Relaxed crystal structures

AcTc4Si2 (Cmmm), relaxed in r2SCAN:
{"group": "Cmmm", "cell": {"a": 4.213, "b": 14.15, "c": 4.195}, "sites": [["Ac", "2a", 0, 0, 0], ["Tc", "4i", 0, 0.3, 0], ["Tc", "4j", 0, 0.1975, 0.5], ["Si", "4j", 0, 0.4025, 0.5]]}

AcRu3Si2 (P6/mmm), relaxed in r2SCAN:
{"group": "P6/mmm", "cell": {"a": 6.001, "c": 3.296}, "sites": [["Ac", "1a", 0, 0, 0], ["Ru", "3g", 0.5, 0, 0.5], ["Si", "2c", "1/3", "2/3", 0]]}

LaAcRu4 (F-43m), relaxed in r2SCAN:
{"group": "F-43m", "cell": {"a": 7.788}, "sites": [["Ac", "4a", 0, 0, 0], ["La", "4c", 0.25, 0.25, 0.25], ["Ru", "16e", 0.6247, 0.6247, 0.6247]]}

AcTc4Ge2 (Cmmm), relaxed in r2SCAN:
{"group": "Cmmm", "cell": {"a": 4.234, "b": 14.572, "c": 4.209}, "sites": [["Ac", "2a", 0, 0, 0], ["Tc", "4i", 0, 0.2983, 0], ["Tc", "4j", 0, 0.2007, 0.5], ["Ge", "4j", 0, 0.4044, 0.5]]}

AcTc4Ga2 (Cmmm), relaxed in r2SCAN:
{"group": "Cmmm", "cell": {"a": 4.278, "b": 14.414, "c": 4.277}, "sites": [["Ac", "2a", 0, 0, 0], ["Tc", "4i", 0, 0.2961, 0], ["Tc", "4j", 0, 0.2032, 0.5], ["Ga", "4j", 0, 0.4049, 0.5]]}

AcTc2Ru2Ge2 (Cmmm), relaxed in r2SCAN:
{"group": "Cmmm", "cell": {"a": 4.13, "b": 14.769, "c": 4.12}, "sites": [["Ac", "2a", 0, 0, 0], ["Tc", "4i", 0, 0.2987, 0], ["Ru", "4j", 0, 0.1921, 0.5], ["Ge", "4j", 0, 0.4036, 0.5]]}

AcRu2As2 (I4/mmm), relaxed in r2SCAN:
{"group": "I4/mmm", "cell": {"a": 4.194, "c": 11.486}, "sites": [["Ac", "2a", 0, 0, 0], ["Ru", "4d", 0, 0.5, 0.25], ["As", "4e", 0, 0, 0.3563]]}

AcMo2Tc2Ge2 (Cmmm), relaxed in PBE:
{"group": "Cmmm", "cell": {"a": 4.397, "b": 14.319, "c": 4.321}, "sites": [["Ac", "2a", 0, 0, 0], ["Tc", "4i", 0, 0.2978, 0], ["Mo", "4j", 0, 0.1992, 0.5], ["Ge", "4j", 0, 0.4025, 0.5]]}

CaAcRh4 (F-43m), relaxed in PBE:
{"group": "F-43m", "cell": {"a": 7.726}, "sites": [["Ac", "4a", 0, 0, 0], ["Ca", "4c", 0.25, 0.25, 0.25], ["Rh", "16e", 0.6245, 0.6245, 0.6245]]}

NaAcRh4 (F-43m), relaxed in r2SCAN:
{"group": "F-43m", "cell": {"a": 7.622}, "sites": [["Ac", "4a", 0, 0, 0], ["Na", "4c", 0.25, 0.25, 0.25], ["Rh", "16e", 0.6244, 0.6244, 0.6244]]}

CaAcRuIr3 (R3m), relaxed in PBE:
{"group": "R3m", "cell": {"a": 5.536, "c": 13.136}, "sites": [["Ac", "3a", 0, 0, 0], ["Ca", "3a", 0, 0, 0.2517], ["Ru", "3a", 0, 0, 0.6352], ["Ir", "9b", 0.4954, 0.5046, 0.1272]]}

AcTc2Si2 (I4/mmm), relaxed in PBE:
{"group": "I4/mmm", "cell": {"a": 4.305, "c": 10.534}, "sites": [["Ac", "2a", 0, 0, 0], ["Tc", "4d", 0, 0.5, 0.25], ["Si", "4e", 0, 0, 0.3589]]}

AcTc4Sn2 (Cmmm), relaxed in r2SCAN:
{"group": "Cmmm", "cell": {"a": 4.321, "b": 15.685, "c": 4.301}, "sites": [["Ac", "2a", 0, 0, 0], ["Tc", "4i", 0, 0.2936, 0], ["Tc", "4j", 0, 0.2059, 0.5], ["Sn", "4j", 0, 0.4031, 0.5]]}

AcAlSi (P-6m2), relaxed in PBE:
{"group": "P-6m2", "cell": {"a": 4.3, "c": 4.696}, "sites": [["Ac", "1a", 0, 0, 0], ["Al", "1d", "1/3", "2/3", 0.5], ["Si", "1f", "2/3", "1/3", 0.5]]}

AcRh3B2 (P6/mmm), relaxed in r2SCAN:
{"group": "P6/mmm", "cell": {"a": 5.514, "c": 3.227}, "sites": [["Ac", "1a", 0, 0, 0], ["Rh", "3g", 0.5, 0, 0.5], ["B", "2c", "1/3", "2/3", 0]]}
